Relaxed structures from a DFT study of these cases:
- an O vacancy with added H near the interface of amorphous Al2O3 on amorphous InGa3Zn2O8
- an O vacancy near the interface of amorphous Al2O3 on amorphous InGa3Zn2O8

They can include metastable forms and reference structures, such as a clean host or a free molecule. Learned potentials proposed many of the starting structures, and made any amorphous part.

A periodic cell (Al52Ga30HIn10O157Zn20, charge +2, net moment 1 μB), relaxed in r2SCAN:
270
Lattice="11 0 0 0 11 0 0 0 25.3497" pbc="T T T"
O 7.816 9.384 0.223
Ga 8.296 3.966 0.311
O 0.234 9.901 0.311
In 2.455 3.887 0.506
O 5.498 7.169 0.63
Zn 7.52 0.325 0.674
Zn 3.58 0.66 0.715
Ga 5.478 5.229 0.995
Ga 3.373 7.333 1.047
Ga 9.533 9.094 0.954
O 8.922 5.512 1.14
O 5.782 3.203 1.217
O 3.625 5.456 1.194
O 1.462 7.736 1.232
In 10.962 6.195 1.289
O 8.951 2.849 1.618
O 2.976 2.263 1.7
Zn 10.889 2.858 1.745
O 3.268 10.059 1.719
O 0.324 0.987 1.795
Zn 1.407 9.717 1.933
O 8.947 10.568 2.124
O 6.236 0.357 2.16
O 0.79 4.449 2.316
O 9.824 7.8 2.342
Ga 6.01 2.092 2.629
O 5.979 5.535 2.803
Zn 8.261 6.418 2.786
O 3.901 7.799 2.806
O 7.198 8.023 3.008
Ga 10.235 0.363 3.199
Zn 8.686 3.657 3.328
Ga 5.593 7.305 3.386
Ga 3.826 9.836 3.449
Ga 2.812 2 3.486
In 7.256 10.029 3.459
O 0.347 9.83 3.617
O 7.257 2.446 3.941
O 4.63 2.546 3.875
Zn 4.761 4.582 3.923
O 0.912 6.701 3.852
Ga 10.684 8.067 3.971
O 2.848 0.321 4.122
Ga 1.256 4.799 4.086
O 9.982 1.902 4.261
O 8.7 5.257 4.302
Zn 2.748 7.13 4.354
O 5.4 9.741 4.388
O 1.737 2.943 4.59
O 3.089 5.215 4.683
O 8.681 10.698 4.885
O 2.933 8.901 5.053
Zn 1.589 10.342 5.138
Ga 8.295 1.531 5.216
O 5.172 7.224 5.2
Ga 5.483 2.453 5.57
O 5.901 4.263 5.619
O 10.017 8.002 5.647
O 0.511 4.702 5.83
Zn 10.696 2.908 5.875
Ga 4.601 8.854 5.992
O 6.642 1.13 6.097
In 7.806 5.008 6.221
Zn 4.801 5.845 6.422
O 8.741 2.881 6.492
In 2.431 3.865 6.547
Zn 10.748 6.334 6.6
O 4.042 2.439 6.738
In 9.128 9.595 6.681
O 0.544 10.307 6.696
O 4.528 10.454 6.997
O 7.098 9.172 7.197
O 0.955 2.451 7.434
Ga 6.308 10.812 7.391
O 9.189 5.76 7.495
O 1.335 7.07 7.465
O 6.323 6.007 7.651
Zn 1.528 0.588 7.76
O 3.635 5.095 7.751
O 4.22 8.055 7.798
Ga 0.856 8.76 7.776
O 8.864 0.275 8.049
Ga 4.451 1.929 8.45
In 8.044 2.224 8.47
O 10.117 8.9 8.492
O 6.136 1.179 8.692
Zn 2.899 6.721 8.677
Ga 3.866 9.797 8.688
In 6.199 7.83 8.764
O 3.154 0.755 8.908
O 2.03 9.554 8.899
Ga 5.476 4.833 8.952
O 7.149 4.002 9.109
Ga 0.386 2.738 9.207
Zn 8.802 5.121 9.25
O 9.664 3.223 9.507
O 5.507 9.714 9.618
O 0.261 0.882 9.716
O 4.53 3.303 9.663
Ga 9.616 10.912 9.744
O 1.651 3.961 9.779
Ga 9.515 7.917 9.916
O 4.893 6.31 9.954
O 7.789 7.349 9.997
Zn 1.913 0.063 10.37
O 10.08 6.241 10.365
O 8.235 0.983 10.546
Zn 6.325 0.24 10.552
O 2.146 6.959 10.589
Ga 3.104 3.359 10.806
O 9.829 9.479 10.991
In 0.798 5.431 11.113
O 3.024 9.836 11.311
O 2.482 1.776 11.536
In 9.165 2.577 11.62
Zn 7.884 6.298 11.711
Ga 4.473 6.368 11.741
O 0.03 3.533 11.928
Ga 2.23 8.317 11.863
O 5.348 1.045 12.036
O 3.543 4.693 12.027
O 8.27 4.457 12.133
O 6.118 6.865 12.425
Zn 3.701 0.2 12.505
O 10.33 1.118 12.83
Ga 1.114 1.576 12.808
Ga 9.896 9.098 12.825
O 3.532 7.488 12.943
O 8.556 7.815 12.982
O 0.687 8.347 12.989
O 0.685 5.657 13.251
Ga 6.212 1.901 13.366
O 1.996 0.084 13.509
Ga 6.786 8.238 13.49
O 8.058 2.134 13.61
Al 0.104 4.066 13.622
O 6.018 3.71 13.659
Zn 4.125 4.147 13.741
O 6.612 10.025 13.74
Al 7.876 4.084 13.81
O 1.337 2.889 14.061
Al 0.768 7.063 14.248
O 9.777 10.033 14.41
Ga 9.495 0.957 14.563
O 9.621 4.038 14.568
O 7.57 5.595 14.791
Al 3.787 7.512 14.75
O 4.256 5.726 15.008
O 5.565 1.374 15.078
O 5.824 7.611 15.074
O 3.397 9.292 15.095
Al 2.038 10.484 15.14
O 2.151 6.816 15.271
O 10.4 7.305 15.305
Al 6.532 10.861 15.258
O 3.357 3.448 15.495
Al 5.941 5.777 15.576
Al 8.848 6.514 15.688
Al 1.544 2.53 15.823
O 8.127 0.367 15.877
O 10.632 1.903 15.886
Al 2.635 5.157 15.884
Al 10.012 9.012 15.896
O 2.372 0.967 16.031
Al 4.872 2.707 16.125
O 8.332 8.224 16.118
O 0.73 9.665 16.088
O 0.955 4.304 16.157
Al 9.96 3.575 16.34
O 5.915 4.129 16.446
O 5.798 9.842 16.474
Al 6.608 8.233 16.671
Al 4.129 9.402 16.712
O 8.238 2.871 16.873
O 9.138 5.199 16.895
O 4.225 7.707 17.09
O 6.81 6.354 17.169
Al 7.464 4.41 17.29
Al 8.089 1.219 17.435
O 4.444 1.981 17.635
O 2.795 5.354 17.642
O 2.998 10.233 17.666
O 1.675 2.54 17.8
Al 1.246 9.642 17.82
Al 2.808 1.067 17.904
O 10.451 3.478 18.184
Al 1.326 4.357 18.194
Al 3.039 7.022 18.17
O 10.304 9.088 18.189
O 6.651 0.645 18.295
O 1.587 7.992 18.358
O 6.827 8.546 18.439
O 9.46 0.814 18.474
Al 0.039 1.804 18.524
O 0.98 0.212 18.623
O 0.288 5.785 18.576
Al 7.38 6.94 18.836
Al 9.687 5.044 18.852
Al 10.872 7.47 18.974
O 9.064 6.787 19.068
Al 5.269 1.614 19.182
Al 6.422 10.117 19.328
H 5.285 6.036 19.366
Al 9.52 10.257 19.365
O 3.482 1.063 19.649
O 4.755 9.417 19.703
O 6.186 5.891 19.752
O 3.814 6.731 19.798
O 1.96 4.267 20.033
O 6.191 2.869 20.153
O 7.987 10.043 20.2
O 0.508 1.921 20.262
Al 0.995 0.18 20.516
O 5.734 0.467 20.553
O 9.8 4.735 20.617
O 2.168 9.816 20.63
O 0.176 7.551 20.717
Al 3.838 10.636 20.661
Al 2.988 5.488 20.82
Al 4.837 8.009 20.752
O 10.455 10.35 20.82
Al 6.055 4.457 20.853
Al 1.349 3.072 21.217
O 4.357 4.521 21.436
O 6.426 8.261 21.442
Al 0.069 5.864 21.526
Al 6.695 1.621 21.61
Al 1.714 8.247 21.59
O 1.847 6.305 21.856
Al 7.602 9.497 21.865
O 8.342 2.361 22.008
O 3.578 8.243 21.965
Al 8.949 4.26 22.118
O 7.244 4.901 22.09
O 1.002 0.429 22.314
O 2.665 2.46 22.298
O 0.428 4.032 22.369
O 3.938 10.991 22.481
Al 10.608 10.23 22.647
O 6.952 0.011 22.696
O 9.099 9.068 22.742
O 5.675 2.495 22.827
Al 4.12 3.33 22.75
O 9.779 6.002 22.778
Al 2.479 0.821 23.079
O 0.818 8.868 23.076
O 5.004 6.337 23.305
Al 6.601 5.801 23.497
Al 5.37 10.785 23.546
Al 8.807 1.822 23.64
Al 9.271 7.48 23.574
Al 4.205 7.839 23.55
O 10.018 0.562 23.965
O 9.324 3.64 23.959
Al 0.11 3.986 24.083
O 7.597 7.138 24.063
O 5.409 9.095 24.079
O 4.062 3.463 24.486
O 2.128 0.531 24.738
O 2.876 7.977 24.665
Al 5.734 2.588 24.792
O 6.667 4.609 24.848
Al 1.065 8.402 24.825
O 5.143 0.858 24.913
O 7.539 1.938 24.866
O 0.943 5.202 25.002
O 10.295 7.704 25.001
O 0.572 2.617 25.103
Al 6.6 8.222 25.095
Al 0.435 0.754 25.298

A periodic cell (Al52Ga30HIn10O157Zn20, charge +2, net moment 1 μB), relaxed in r2SCAN:
270
Lattice="11 0 0 0 11 0 0 0 25.3497" pbc="T T T"
Ga 8.332 3.912 0.242
O 7.851 9.4 0.218
O 0.243 9.883 0.283
In 2.449 3.898 0.511
O 5.522 7.173 0.649
Zn 3.571 0.668 0.701
Zn 7.595 0.37 0.762
Ga 9.554 9.084 0.943
Ga 5.492 5.224 0.999
Ga 3.397 7.332 1.035
O 5.755 3.193 1.23
O 8.923 5.449 1.183
O 3.638 5.458 1.202
O 1.476 7.715 1.214
In 10.955 6.173 1.274
O 8.929 2.801 1.607
O 2.957 2.264 1.697
Zn 10.871 2.833 1.726
O 3.272 10.069 1.714
O 0.327 0.959 1.774
Zn 1.413 9.713 1.907
O 8.958 10.554 2.141
O 6.247 0.352 2.178
O 0.784 4.423 2.31
O 9.83 7.791 2.328
Ga 6.004 2.088 2.636
O 5.982 5.528 2.811
Zn 8.26 6.419 2.771
O 3.905 7.806 2.803
O 7.201 8.02 3.019
Ga 10.258 0.356 3.192
Zn 8.649 3.696 3.263
Ga 5.593 7.297 3.381
Ga 3.827 9.835 3.443
Ga 2.804 1.994 3.48
In 7.256 10.019 3.479
O 0.356 9.814 3.604
O 0.91 6.689 3.843
O 4.622 2.54 3.878
O 7.257 2.462 3.939
Zn 4.751 4.576 3.913
Ga 10.685 8.056 3.958
O 2.847 0.317 4.122
Ga 1.249 4.789 4.076
O 9.999 1.873 4.266
O 8.703 5.258 4.295
Zn 2.745 7.124 4.337
O 5.393 9.748 4.397
O 1.735 2.935 4.594
O 3.084 5.209 4.678
O 8.667 10.695 4.902
O 2.926 8.892 5.051
Zn 1.583 10.331 5.125
Ga 8.303 1.541 5.198
O 5.17 7.224 5.197
Ga 5.481 2.456 5.569
O 5.897 4.265 5.618
O 10.024 8.004 5.638
O 0.51 4.698 5.827
Zn 10.708 2.897 5.855
Ga 4.59 8.851 5.986
O 6.649 1.144 6.099
In 7.812 5.004 6.202
Zn 4.805 5.842 6.416
O 8.748 2.884 6.486
In 2.433 3.868 6.537
Zn 10.746 6.332 6.585
O 4.04 2.436 6.74
In 9.131 9.594 6.679
O 0.551 10.309 6.693
O 4.523 10.452 6.999
O 7.099 9.176 7.203
O 0.959 2.446 7.43
Ga 6.305 10.815 7.371
O 9.183 5.769 7.487
O 1.334 7.065 7.457
Zn 1.552 0.589 7.734
O 3.639 5.092 7.749
O 6.326 6.003 7.651
O 4.218 8.053 7.795
Ga 0.861 8.757 7.763
O 8.871 0.275 8.056
Ga 4.452 1.925 8.449
In 8.039 2.222 8.453
O 10.122 8.888 8.477
O 6.134 1.169 8.689
Zn 2.896 6.717 8.666
Ga 3.866 9.792 8.688
In 6.196 7.831 8.755
O 3.152 0.755 8.911
Ga 5.473 4.832 8.943
O 2.03 9.55 8.895
O 7.145 3.993 9.118
Ga 0.38 2.73 9.195
Zn 8.797 5.111 9.23
O 9.659 3.22 9.505
O 5.494 9.702 9.634
O 0.251 0.889 9.736
O 4.528 3.302 9.661
Ga 9.611 10.919 9.749
O 1.638 3.958 9.781
O 4.889 6.308 9.95
Ga 9.512 7.912 9.895
O 7.781 7.369 9.999
Zn 1.899 0.058 10.358
O 10.055 6.233 10.371
Zn 6.322 0.23 10.546
O 8.227 0.98 10.555
O 2.119 6.958 10.573
Ga 3.101 3.365 10.797
O 9.829 9.474 10.978
In 0.781 5.424 11.102
O 3.012 9.843 11.31
O 2.479 1.788 11.538
In 9.15 2.579 11.613
Zn 7.901 6.298 11.694
Ga 4.49 6.36 11.736
Ga 2.229 8.313 11.839
O 0.017 3.521 11.943
O 5.348 1.051 12.03
O 3.54 4.697 12.023
O 8.286 4.466 12.154
O 6.131 6.851 12.426
Zn 3.689 0.223 12.483
O 10.317 1.117 12.838
Ga 1.099 1.598 12.798
Ga 9.895 9.096 12.806
O 3.537 7.488 12.921
O 8.568 7.802 12.983
O 0.69 8.35 12.979
O 0.677 5.651 13.238
Ga 6.205 1.921 13.352
O 1.99 0.106 13.501
Ga 6.797 8.234 13.478
O 8.053 2.156 13.626
O 6.009 3.728 13.64
Al 0.08 4.072 13.631
Zn 4.116 4.151 13.738
O 6.634 10.025 13.718
Al 7.861 4.093 13.82
O 1.307 2.893 14.077
Al 0.776 7.059 14.223
O 9.763 10.02 14.398
Ga 9.492 0.951 14.563
O 9.611 4.093 14.617
Al 3.785 7.511 14.723
O 7.559 5.585 14.83
O 4.25 5.73 15.004
O 5.553 1.383 15.063
O 5.841 7.612 15.063
O 3.393 9.284 15.087
Al 2.045 10.493 15.12
O 2.153 6.813 15.249
Al 6.534 10.877 15.226
O 10.417 7.276 15.298
O 3.339 3.451 15.491
Al 5.922 5.786 15.589
Al 8.87 6.479 15.684
Al 1.531 2.53 15.833
O 8.122 0.384 15.867
O 10.611 1.91 15.898
Al 2.624 5.16 15.882
Al 10.022 8.983 15.858
O 2.362 0.967 16.035
Al 4.848 2.699 16.125
O 8.355 8.185 16.118
O 0.722 9.679 16.065
O 0.937 4.304 16.182
Al 9.937 3.572 16.367
O 5.892 4.119 16.43
O 5.812 9.854 16.435
Al 6.63 8.257 16.652
Al 4.156 9.394 16.692
O 8.226 2.881 16.925
O 9.08 5.224 16.992
O 4.288 7.706 17.088
O 6.742 6.344 17.207
Al 7.4 4.407 17.323
Al 8.093 1.207 17.44
O 4.433 1.989 17.646
O 2.775 5.353 17.637
O 3.036 10.237 17.645
O 1.678 2.537 17.816
Al 1.3 9.659 17.767
Al 2.826 1.058 17.915
O 10.449 3.462 18.201
Al 1.302 4.37 18.184
Al 3.126 7 18.178
O 1.671 7.996 18.211
O 10.339 9.012 18.216
O 6.65 0.658 18.302
O 6.891 8.604 18.4
O 9.484 0.772 18.453
Al 0.056 1.783 18.528
O 0.185 5.814 18.502
O 1.01 0.196 18.608
Al 9.66 4.982 18.877
Al 7.1 6.942 18.87
Al 0.122 7.502 18.927
Al 5.263 1.619 19.196
O 8.822 6.715 19.323
Al 6.466 10.135 19.371
Al 9.558 10.218 19.36
O 3.538 0.967 19.661
O 4.857 9.368 19.75
O 3.564 6.817 19.861
O 1.847 4.319 20.048
O 6.002 6.298 20.041
O 6.097 3.025 20.116
O 8.04 10.036 20.215
O 0.53 1.887 20.262
H 8.9 6.742 20.293
Al 1.041 0.144 20.506
O 5.861 0.546 20.597
O 9.78 4.692 20.625
O 2.179 9.745 20.593
O 0.268 7.47 20.658
Al 4.976 7.83 20.739
Al 3.842 10.499 20.683
Al 5.961 4.691 20.788
Al 2.925 5.514 20.839
O 10.506 10.31 20.803
Al 1.327 3.061 21.231
O 4.29 4.56 21.448
Al 6.647 1.875 21.503
Al 0.117 5.809 21.571
Al 1.813 8.181 21.601
O 6.434 8.417 21.598
O 3.664 8.25 21.948
Al 7.677 9.55 21.899
O 8.316 2.364 22.01
O 1.85 6.284 21.984
O 7.208 4.894 22.073
Al 8.909 4.228 22.163
O 1.069 0.381 22.294
O 2.668 2.46 22.283
O 0.415 4.029 22.381
O 3.995 10.979 22.47
Al 10.681 10.178 22.629
O 9.745 6.097 22.654
O 9.16 9.056 22.733
O 7.15 0.085 22.845
O 5.651 2.518 22.833
Al 4.1 3.37 22.754
Al 2.529 0.817 23.07
O 0.872 8.824 23.056
O 5.049 6.369 23.307
Al 8.482 1.322 23.475
Al 6.627 5.789 23.514
Al 4.265 7.884 23.544
Al 9.278 7.483 23.58
Al 5.429 10.817 23.555
O 9.992 0.468 23.885
O 9.29 3.854 23.955
Al 0.059 3.95 24.095
O 7.624 7.119 24.108
O 5.444 9.142 24.13
O 4.04 3.481 24.489
O 2.125 0.537 24.72
O 2.92 7.988 24.659
Al 5.725 2.619 24.802
Al 1.097 8.371 24.81
O 5.127 0.893 24.9
O 7.549 1.926 24.86
O 6.645 4.58 24.854
O 0.935 5.163 24.999
O 10.321 7.675 24.994
O 0.509 2.577 25.091
Al 6.626 8.23 25.114
Al 0.417 0.739 25.26

A periodic cell (Al52Ga30HIn10O157Zn20, charge +2, net moment 1 μB), relaxed in r2SCAN:
270
Lattice="11 0 0 0 11 0 0 0 25.3497" pbc="T T T"
O 7.844 9.363 0.237
Ga 8.331 4.002 0.342
O 0.278 9.889 0.303
In 2.481 3.88 0.505
Zn 7.546 0.304 0.666
Zn 3.604 0.661 0.725
O 5.538 7.128 0.68
Ga 5.497 5.192 1.021
Ga 3.424 7.316 1.026
Ga 9.572 9.088 0.951
O 5.789 3.177 1.222
O 3.646 5.437 1.218
O 8.967 5.526 1.171
O 1.511 7.731 1.226
In 0.011 6.199 1.313
O 8.969 2.849 1.62
O 2.99 2.258 1.706
Zn 10.909 2.853 1.743
O 3.296 10.057 1.717
O 0.351 0.984 1.793
Zn 1.44 9.689 1.93
O 6.256 0.336 2.148
O 8.976 10.562 2.124
O 0.814 4.436 2.321
O 9.859 7.807 2.348
Ga 6.026 2.068 2.634
O 6.004 5.498 2.826
Zn 8.307 6.419 2.814
O 3.93 7.792 2.797
O 7.223 8.006 3.019
Ga 10.266 0.357 3.193
Zn 8.703 3.638 3.341
Ga 5.617 7.275 3.373
Ga 3.855 9.826 3.445
Ga 2.826 1.989 3.49
In 7.279 10.014 3.451
O 0.378 9.827 3.616
O 0.931 6.692 3.836
O 7.275 2.422 3.94
O 4.647 2.524 3.88
Zn 4.771 4.559 3.935
Ga 10.715 8.069 3.977
O 2.874 0.31 4.122
Ga 1.275 4.788 4.089
O 9.996 1.886 4.263
O 8.72 5.237 4.316
Zn 2.772 7.12 4.332
O 5.424 9.745 4.391
O 1.753 2.932 4.595
O 3.103 5.207 4.69
O 8.689 10.68 4.892
O 2.956 8.887 5.043
Zn 1.619 10.333 5.141
Ga 8.307 1.512 5.22
O 5.194 7.212 5.191
Ga 5.485 2.43 5.581
O 5.907 4.239 5.632
O 10.033 7.99 5.644
O 0.52 4.694 5.828
Zn 10.701 2.902 5.874
Ga 4.626 8.843 5.982
O 6.656 1.122 6.114
In 7.807 4.994 6.225
Zn 4.804 5.839 6.417
O 8.75 2.867 6.492
In 2.435 3.854 6.554
Zn 10.751 6.319 6.602
O 4.038 2.421 6.741
In 9.123 9.571 6.68
O 0.562 10.296 6.691
O 4.533 10.442 6.993
O 7.092 9.153 7.195
O 0.952 2.445 7.435
Ga 6.312 10.797 7.4
O 9.19 5.75 7.495
O 1.345 7.054 7.456
O 6.324 5.993 7.65
Zn 1.526 0.585 7.749
O 3.646 5.082 7.752
O 4.225 8.041 7.786
Ga 0.864 8.745 7.765
O 8.849 0.253 8.054
Ga 4.444 1.913 8.454
In 8.032 2.212 8.461
O 10.121 8.868 8.466
O 6.127 1.165 8.698
Zn 2.903 6.712 8.671
Ga 3.863 9.78 8.676
In 6.192 7.814 8.763
O 3.144 0.736 8.901
Ga 5.466 4.82 8.947
O 2.032 9.521 8.908
O 7.141 3.988 9.11
Ga 0.376 2.727 9.208
Zn 8.794 5.11 9.249
O 9.652 3.21 9.5
O 5.501 9.7 9.615
O 0.25 0.87 9.713
O 4.523 3.288 9.665
O 1.645 3.95 9.771
Ga 9.598 10.916 9.751
Ga 9.512 7.896 9.889
O 4.89 6.298 9.953
O 7.786 7.33 9.988
O 10.086 6.229 10.348
Zn 1.902 0.045 10.359
O 8.215 0.981 10.547
Zn 6.306 0.23 10.557
O 2.16 6.945 10.591
Ga 3.095 3.348 10.803
O 9.805 9.464 10.965
In 0.799 5.421 11.102
O 3.013 9.833 11.317
O 2.464 1.768 11.528
In 9.136 2.587 11.61
Zn 7.847 6.3 11.705
Ga 4.439 6.367 11.735
O 0.011 3.525 11.916
Ga 2.216 8.314 11.856
O 5.323 1.041 12.033
O 3.516 4.689 12.021
O 8.255 4.47 12.141
O 6.085 6.865 12.426
Zn 3.675 0.201 12.511
O 10.3 1.121 12.806
Ga 1.085 1.575 12.789
Ga 9.865 9.083 12.792
O 3.504 7.484 12.948
O 8.521 7.807 12.976
O 0.658 8.336 12.964
O 0.668 5.643 13.234
Ga 6.185 1.907 13.358
O 1.96 0.084 13.502
Ga 6.752 8.24 13.49
O 8.033 2.139 13.604
O 5.996 3.715 13.631
Al 0.076 4.059 13.611
Zn 4.111 4.155 13.738
O 6.579 10.028 13.733
Al 7.847 4.085 13.813
O 1.299 2.874 14.057
Al 0.742 7.053 14.221
O 9.745 10.034 14.363
Ga 9.467 0.96 14.536
O 9.597 4.054 14.566
Al 3.74 7.508 14.759
O 7.531 5.563 14.854
O 4.218 5.728 15.001
O 5.537 1.387 15.073
O 5.811 7.614 15.084
O 3.349 9.286 15.089
Al 1.995 10.479 15.13
Al 6.496 10.87 15.25
O 2.107 6.802 15.259
O 10.374 7.301 15.273
O 3.315 3.442 15.478
Al 5.881 5.809 15.61
Al 8.833 6.514 15.689
Al 1.513 2.511 15.819
Al 9.98 9.014 15.833
O 8.107 0.363 15.853
O 10.594 1.893 15.873
Al 2.589 5.145 15.874
O 2.339 0.947 16.037
Al 4.825 2.71 16.126
O 8.319 8.226 16.086
O 0.673 9.68 16.076
O 0.904 4.28 16.152
Al 9.959 3.58 16.335
O 5.861 4.138 16.433
O 5.756 9.848 16.455
Al 6.612 8.263 16.674
Al 4.095 9.385 16.703
O 8.21 2.891 16.846
O 9.127 5.207 16.911
O 4.186 7.689 17.066
Al 7.441 4.461 17.188
O 6.785 6.364 17.209
Al 8.093 1.229 17.398
O 4.379 1.978 17.629
O 2.757 5.327 17.62
O 2.969 10.2 17.679
O 1.647 2.524 17.808
Al 1.196 9.623 17.811
Al 2.776 1.029 17.914
O 6.629 0.699 18.246
O 10.412 3.464 18.192
Al 1.311 4.343 18.205
Al 3.006 6.996 18.167
O 10.29 9.097 18.238
O 1.529 7.962 18.267
O 6.907 8.652 18.405
O 9.436 0.812 18.481
Al 0.021 1.801 18.541
O 0.975 0.207 18.624
O 0.269 5.766 18.58
Al 9.673 5.05 18.854
Al 7.322 7.012 18.888
Al 10.856 7.46 18.964
O 9.026 6.772 19.05
Al 5.231 1.651 19.16
H 6.899 3.484 19.229
Al 6.478 10.205 19.336
Al 9.507 10.256 19.394
O 3.535 0.959 19.664
O 6.074 3.326 19.766
O 3.606 6.799 19.814
O 4.902 9.446 19.806
O 1.923 4.252 20.037
O 6.11 6.377 19.999
O 0.511 1.902 20.274
O 7.989 10.054 20.265
Al 0.993 0.157 20.512
O 5.937 0.766 20.545
O 9.77 4.725 20.617
O 2.124 9.741 20.59
O 0.193 7.513 20.703
Al 5.003 7.841 20.69
Al 3.761 10.478 20.678
Al 5.969 4.834 20.808
Al 2.934 5.506 20.797
O 10.45 10.36 20.844
Al 1.349 3.056 21.232
O 4.322 4.559 21.427
Al 0.058 5.848 21.525
Al 1.76 8.17 21.577
O 6.402 8.339 21.682
Al 6.791 1.521 21.86
O 1.821 6.261 21.918
O 3.647 8.214 21.909
Al 7.637 9.49 21.934
O 8.38 2.355 22.067
Al 8.934 4.279 22.131
O 7.222 4.898 22.09
O 1.067 0.401 22.3
O 2.698 2.472 22.295
O 0.399 3.999 22.372
O 3.971 10.958 22.451
Al 4.148 3.371 22.745
Al 10.663 10.207 22.659
O 5.704 2.533 22.827
O 9.769 5.991 22.78
O 9.149 9.067 22.786
O 6.955 10.966 22.794
Al 2.532 0.832 23.068
O 0.867 8.841 23.064
O 5.03 6.295 23.339
Al 6.633 5.788 23.53
Al 4.244 7.819 23.503
Al 9.291 7.469 23.599
Al 5.347 10.712 23.584
Al 8.902 1.859 23.71
O 10.084 0.568 23.974
O 9.344 3.666 24.001
Al 0.136 3.997 24.094
O 7.63 7.112 24.117
O 5.382 9.066 24.185
O 4.087 3.47 24.486
O 2.912 7.928 24.637
O 2.17 0.54 24.726
Al 5.756 2.583 24.795
Al 1.111 8.375 24.81
O 5.138 0.861 24.89
O 7.563 1.905 24.859
O 6.702 4.587 24.873
O 0.973 5.205 25.011
O 10.338 7.688 25.009
O 0.596 2.618 25.105
Al 6.618 8.194 25.136
Al 0.484 0.747 25.302
